Relaxed structures from a DFT study of CH3NCH2 adsorbed on Si-terminated tetragonal WSi2(112)

They can include metastable forms and reference structures, such as a clean host or a free molecule. Learned potentials proposed many of the starting structures, and made any amorphous part.

A slab (C2H5NSi60W24), relaxed in rev-vdW-DF2 with the first 48 atoms held:
92
Lattice="12.8777 0 0 -3.2607 9.6582 0 0 0 25" pbc="T T F"
Si 3.079 3.092 6
Si 9.518 3.092 6
Si -0.154 6.311 6
Si 6.285 6.311 6
Si 3.051 9.531 6
Si 9.49 9.531 6
Si 5.51 2.3 6.67
Si 11.949 2.3 6.67
Si 2.276 5.519 6.67
Si 8.715 5.519 6.67
Si -0.957 8.739 6.67
Si 5.482 8.739 6.67
W 1.479 1.485 7.322
W 7.918 1.485 7.322
W 4.685 4.705 7.322
W 11.124 4.705 7.322
W 1.451 7.924 7.322
W 7.89 7.924 7.322
Si 3.887 0.671 7.973
Si 10.326 0.671 7.973
Si 0.654 3.89 7.973
Si 7.093 3.89 7.973
Si 3.86 7.109 7.973
Si 10.299 7.109 7.973
Si 3.085 3.098 8.643
Si 9.524 3.098 8.643
Si -0.148 6.317 8.643
Si 6.29 6.317 8.643
Si 3.057 9.537 8.643
Si 9.496 9.537 8.643
W 5.493 2.283 9.294
W 11.932 2.283 9.294
W 2.26 5.503 9.294
W 8.699 5.503 9.294
W -0.973 8.722 9.294
W 5.465 8.722 9.294
Si 1.462 1.468 9.946
Si 7.901 1.468 9.946
Si 4.668 4.688 9.946
Si 11.107 4.688 9.946
Si 1.435 7.907 9.946
Si 7.874 7.907 9.946
Si 3.893 0.676 10.616
Si 10.332 0.676 10.616
Si 0.66 3.896 10.616
Si 7.099 3.896 10.616
Si 3.866 7.115 10.616
Si 10.304 7.115 10.616
W 3.077 3.102 11.27
W 9.521 3.093 11.263
W -0.159 6.32 11.294
W 6.282 6.308 11.263
W 3.054 9.522 11.257
W 9.493 9.515 11.302
Si 5.513 2.305 11.873
Si 11.957 2.294 11.901
Si 2.275 5.511 11.88
Si 8.707 5.526 11.882
Si -0.995 8.749 11.935
Si 5.483 8.725 11.877
Si 7.877 1.457 12.747
Si 11.098 4.7 12.702
Si 1.479 7.907 12.651
Si 7.852 7.888 12.745
Si 1.475 1.462 12.841
Si 4.673 4.682 12.768
W 3.949 0.711 13.159
W 10.33 0.7 13.161
W 7.126 3.902 13.17
W 0.677 3.951 13.178
W 3.884 7.146 13.184
W 10.31 7.11 13.244
Si 12.649 0.078 13.916
Si 9.528 3.04 13.861
Si 3.076 3.065 13.891
Si -0.187 6.265 13.914
Si 6.297 6.304 13.869
Si 3.026 9.514 13.875
Si 5.585 2.329 14.383
Si 8.853 5.372 14.391
Si 2.394 5.494 14.382
Si -0.465 8.579 14.431
Si 5.421 8.891 14.388
Si 11.97 2.421 14.463
N 9.848 8.449 15.141
H 7.83 8.004 15.673
C -1.74 8.702 15.844
C 8.806 8.148 16.149
H 1.503 0.003 16.394
H -1.574 7.884 16.567
H 9.086 7.227 16.686
H 8.737 8.985 16.866

A slab (C2H5NSi60W24), relaxed in rev-vdW-DF2 with the first 48 atoms held:
92
Lattice="12.8777 0 0 -3.2607 9.6582 0 0 0 25" pbc="T T F"
Si 3.079 3.092 6
Si 9.518 3.092 6
Si -0.154 6.311 6
Si 6.285 6.311 6
Si 3.051 9.531 6
Si 9.49 9.531 6
Si 5.51 2.3 6.67
Si 11.949 2.3 6.67
Si 2.276 5.519 6.67
Si 8.715 5.519 6.67
Si -0.957 8.739 6.67
Si 5.482 8.739 6.67
W 1.479 1.485 7.322
W 7.918 1.485 7.322
W 4.685 4.705 7.322
W 11.124 4.705 7.322
W 1.451 7.924 7.322
W 7.89 7.924 7.322
Si 3.887 0.671 7.973
Si 10.326 0.671 7.973
Si 0.654 3.89 7.973
Si 7.093 3.89 7.973
Si 3.86 7.109 7.973
Si 10.299 7.109 7.973
Si 3.085 3.098 8.643
Si 9.524 3.098 8.643
Si -0.148 6.317 8.643
Si 6.29 6.317 8.643
Si 3.057 9.537 8.643
Si 9.496 9.537 8.643
W 5.493 2.283 9.294
W 11.932 2.283 9.294
W 2.26 5.503 9.294
W 8.699 5.503 9.294
W -0.973 8.722 9.294
W 5.465 8.722 9.294
Si 1.462 1.468 9.946
Si 7.901 1.468 9.946
Si 4.668 4.688 9.946
Si 11.107 4.688 9.946
Si 1.435 7.907 9.946
Si 7.874 7.907 9.946
Si 3.893 0.676 10.616
Si 10.332 0.676 10.616
Si 0.66 3.896 10.616
Si 7.099 3.896 10.616
Si 3.866 7.115 10.616
Si 10.304 7.115 10.616
W 3.074 3.094 11.272
W 9.512 3.085 11.276
W -0.15 6.303 11.295
W 6.277 6.31 11.271
W 3.05 9.523 11.269
W 9.497 9.542 11.304
Si 5.506 2.297 11.88
Si 11.957 2.275 11.873
Si 2.276 5.508 11.881
Si 8.704 5.507 11.874
Si -0.985 8.746 11.895
Si 5.479 8.727 11.882
Si 1.483 1.483 12.696
Si 7.892 1.462 12.745
Si 11.079 4.699 12.735
Si 1.443 7.902 12.72
Si 7.849 7.899 12.705
Si 4.662 4.684 12.759
W 3.915 0.69 13.17
W 10.382 0.692 13.194
W 0.685 3.926 13.187
W 7.122 3.913 13.187
W 3.883 7.14 13.187
W 10.323 7.139 13.157
Si 3.045 3.062 13.879
Si 9.447 3.108 13.889
Si -0.176 6.299 13.911
Si 6.241 6.324 13.895
Si 2.999 9.525 13.884
Si 9.314 9.315 14.136
Si 11.787 2.578 14.319
Si 5.46 2.421 14.379
Si 2.33 5.561 14.391
Si 8.622 5.741 14.369
Si 5.383 8.963 14.389
Si -0.782 8.638 14.455
N -2.962 9.587 15.767
C -1.643 9.062 16.127
H 2.205 0.185 16.645
H 11.483 0.9 16.556
H -1.724 8.185 16.798
C 12.509 0.633 16.85
H 0.173 1.552 17.141
H 9.189 9.634 17.737

A slab (C2H5NSi60W24), relaxed in rev-vdW-DF2 with the first 48 atoms held:
92
Lattice="12.8777 0 0 -3.2607 9.6582 0 0 0 25" pbc="T T F"
Si 3.079 3.092 6
Si 9.518 3.092 6
Si -0.154 6.311 6
Si 6.285 6.311 6
Si 3.051 9.531 6
Si 9.49 9.531 6
Si 5.51 2.3 6.67
Si 11.949 2.3 6.67
Si 2.276 5.519 6.67
Si 8.715 5.519 6.67
Si -0.957 8.739 6.67
Si 5.482 8.739 6.67
W 1.479 1.485 7.322
W 7.918 1.485 7.322
W 4.685 4.705 7.322
W 11.124 4.705 7.322
W 1.451 7.924 7.322
W 7.89 7.924 7.322
Si 3.887 0.671 7.973
Si 10.326 0.671 7.973
Si 0.654 3.89 7.973
Si 7.093 3.89 7.973
Si 3.86 7.109 7.973
Si 10.299 7.109 7.973
Si 3.085 3.098 8.643
Si 9.524 3.098 8.643
Si -0.148 6.317 8.643
Si 6.29 6.317 8.643
Si 3.057 9.537 8.643
Si 9.496 9.537 8.643
W 5.493 2.283 9.294
W 11.932 2.283 9.294
W 2.26 5.503 9.294
W 8.699 5.503 9.294
W -0.973 8.722 9.294
W 5.465 8.722 9.294
Si 1.462 1.468 9.946
Si 7.901 1.468 9.946
Si 4.668 4.688 9.946
Si 11.107 4.688 9.946
Si 1.435 7.907 9.946
Si 7.874 7.907 9.946
Si 3.893 0.676 10.616
Si 10.332 0.676 10.616
Si 0.66 3.896 10.616
Si 7.099 3.896 10.616
Si 3.866 7.115 10.616
Si 10.304 7.115 10.616
W 3.079 3.093 11.268
W 9.514 3.095 11.267
W -0.161 6.309 11.289
W 6.285 6.305 11.27
W 3.054 9.526 11.259
W 9.496 9.528 11.262
Si 5.52 2.304 11.875
Si 2.262 5.522 11.885
Si 8.717 5.521 11.872
Si -0.938 8.715 11.878
Si 5.471 8.754 11.872
Si 11.92 2.299 11.969
Si 1.521 1.438 12.572
Si 7.855 7.864 12.73
Si 7.891 1.458 12.77
Si 4.685 4.684 12.751
Si 11.143 4.655 12.812
Si 1.421 7.896 12.823
W 3.927 0.695 13.145
W 10.307 0.661 13.153
W 0.728 3.897 13.214
W 7.134 3.922 13.181
W 3.888 7.144 13.178
W 10.315 7.189 13.2
Si 9.375 9.508 13.842
Si 3.13 3.045 13.87
Si 9.565 2.987 13.921
Si 6.295 6.239 13.894
Si -0.174 6.302 13.919
Si 3.052 9.486 13.867
Si 9.016 5.372 14.336
Si 5.668 2.231 14.364
Si 2.469 5.458 14.363
Si 5.727 8.593 14.362
Si -1 8.941 14.491
Si 0.518 1.945 14.789
N 1.387 1.355 16.179
C -1.461 9.606 16.285
H -2.249 8.973 16.733
H -0.569 9.544 16.932
H 1.54 3.267 17.039
C 1.892 2.241 17.221
H 2.998 2.252 17.226
H 1.544 1.925 18.219

A slab (C2H5NSi60W24), relaxed in rev-vdW-DF2 with the first 48 atoms held:
92
Lattice="12.8777 0 0 -3.2607 9.6582 0 0 0 25" pbc="T T F"
Si 3.079 3.092 6
Si 9.518 3.092 6
Si -0.154 6.311 6
Si 6.285 6.311 6
Si 3.051 9.531 6
Si 9.49 9.531 6
Si 5.51 2.3 6.67
Si 11.949 2.3 6.67
Si 2.276 5.519 6.67
Si 8.715 5.519 6.67
Si -0.957 8.739 6.67
Si 5.482 8.739 6.67
W 1.479 1.485 7.322
W 7.918 1.485 7.322
W 4.685 4.705 7.322
W 11.124 4.705 7.322
W 1.451 7.924 7.322
W 7.89 7.924 7.322
Si 3.887 0.671 7.973
Si 10.326 0.671 7.973
Si 0.654 3.89 7.973
Si 7.093 3.89 7.973
Si 3.86 7.109 7.973
Si 10.299 7.109 7.973
Si 3.085 3.098 8.643
Si 9.524 3.098 8.643
Si -0.148 6.317 8.643
Si 6.29 6.317 8.643
Si 3.057 9.537 8.643
Si 9.496 9.537 8.643
W 5.493 2.283 9.294
W 11.932 2.283 9.294
W 2.26 5.503 9.294
W 8.699 5.503 9.294
W -0.973 8.722 9.294
W 5.465 8.722 9.294
Si 1.462 1.468 9.946
Si 7.901 1.468 9.946
Si 4.668 4.688 9.946
Si 11.107 4.688 9.946
Si 1.435 7.907 9.946
Si 7.874 7.907 9.946
Si 3.893 0.676 10.616
Si 10.332 0.676 10.616
Si 0.66 3.896 10.616
Si 7.099 3.896 10.616
Si 3.866 7.115 10.616
Si 10.304 7.115 10.616
W 3.066 3.093 11.265
W 9.522 3.087 11.271
W -0.156 6.301 11.289
W 6.281 6.311 11.269
W 3.045 9.526 11.271
W 9.485 9.533 11.27
Si 5.501 2.3 11.881
Si 11.968 2.29 11.867
Si 2.272 5.498 11.881
Si 8.719 5.515 11.877
Si -0.966 8.744 11.884
Si 5.484 8.732 11.873
Si 1.414 7.929 12.736
Si 1.429 1.477 12.816
Si 7.873 1.467 12.75
Si 4.659 4.707 12.762
Si 11.097 4.688 12.785
Si 7.854 7.907 12.758
W 3.921 0.702 13.177
W 10.353 0.693 13.174
W 7.117 3.922 13.173
W 10.332 7.14 13.178
W 3.906 7.158 13.173
W 0.696 3.912 13.283
Si 3.077 3.117 13.85
Si 9.419 3.104 13.868
Si -0.216 6.32 13.91
Si 6.246 6.321 13.887
Si 3.006 9.544 13.888
Si 9.426 9.528 13.894
Si 5.439 2.485 14.401
Si 11.707 2.551 14.398
Si 8.629 5.727 14.38
Si 2.16 5.856 14.356
Si -1.076 8.981 14.391
Si 5.394 8.961 14.367
C 0.618 3.503 15.654
H 1.472 2.86 15.947
N -0.636 2.833 15.976
H 0.721 4.459 16.206
H 11.041 1.754 17.302
C 12.012 2.27 17.284
H -0.076 1.541 17.549
H -0.875 3.06 18.055

A slab (C2H5NSi60W24), relaxed in rev-vdW-DF2 with the first 48 atoms held:
92
Lattice="12.8777 0 0 -3.2607 9.6582 0 0 0 25" pbc="T T F"
Si 3.079 3.092 6
Si 9.518 3.092 6
Si -0.154 6.311 6
Si 6.285 6.311 6
Si 3.051 9.531 6
Si 9.49 9.531 6
Si 5.51 2.3 6.67
Si 11.949 2.3 6.67
Si 2.276 5.519 6.67
Si 8.715 5.519 6.67
Si -0.957 8.739 6.67
Si 5.482 8.739 6.67
W 1.479 1.485 7.322
W 7.918 1.485 7.322
W 4.685 4.705 7.322
W 11.124 4.705 7.322
W 1.451 7.924 7.322
W 7.89 7.924 7.322
Si 3.887 0.671 7.973
Si 10.326 0.671 7.973
Si 0.654 3.89 7.973
Si 7.093 3.89 7.973
Si 3.86 7.109 7.973
Si 10.299 7.109 7.973
Si 3.085 3.098 8.643
Si 9.524 3.098 8.643
Si -0.148 6.317 8.643
Si 6.29 6.317 8.643
Si 3.057 9.537 8.643
Si 9.496 9.537 8.643
W 5.493 2.283 9.294
W 11.932 2.283 9.294
W 2.26 5.503 9.294
W 8.699 5.503 9.294
W -0.973 8.722 9.294
W 5.465 8.722 9.294
Si 1.462 1.468 9.946
Si 7.901 1.468 9.946
Si 4.668 4.688 9.946
Si 11.107 4.688 9.946
Si 1.435 7.907 9.946
Si 7.874 7.907 9.946
Si 3.893 0.676 10.616
Si 10.332 0.676 10.616
Si 0.66 3.896 10.616
Si 7.099 3.896 10.616
Si 3.866 7.115 10.616
Si 10.304 7.115 10.616
W 3.08 3.081 11.267
W 9.532 3.106 11.333
W -0.159 6.314 11.27
W 6.277 6.308 11.268
W 3.043 9.53 11.27
W 9.497 9.524 11.29
Si 5.509 2.288 11.883
Si 11.933 2.308 11.885
Si 2.273 5.515 11.881
Si 8.72 5.506 11.88
Si -0.959 8.73 11.881
Si 5.465 8.732 11.878
Si 1.474 1.459 12.734
Si 4.658 4.68 12.747
Si 11.132 4.705 12.704
Si 7.842 7.91 12.731
Si 7.877 1.46 12.753
Si 1.427 7.902 12.751
W 3.912 0.7 13.186
W 10.349 0.689 13.153
W 0.696 3.91 13.157
W 7.14 3.92 13.189
W 3.885 7.135 13.186
W 10.325 7.143 13.183
Si 3.041 3.089 13.881
Si -0.183 6.278 13.88
Si 6.208 6.326 13.879
Si 3.013 9.538 13.893
Si 9.466 9.489 13.903
Si 9.415 2.952 14.02
Si 8.534 5.806 14.345
Si -0.731 2.169 14.434
Si 5.436 2.492 14.393
Si 2.237 5.622 14.388
Si -0.88 8.754 14.393
Si 5.414 8.934 14.378
C 10.189 3.322 15.785
H 10.271 4.416 15.943
N 11.472 2.661 15.968
H 9.415 2.936 16.484
H -0.368 4.25 16.951
H 0.362 2.624 17.103
C -0.593 3.169 17.062
H 11.765 3.024 18.024
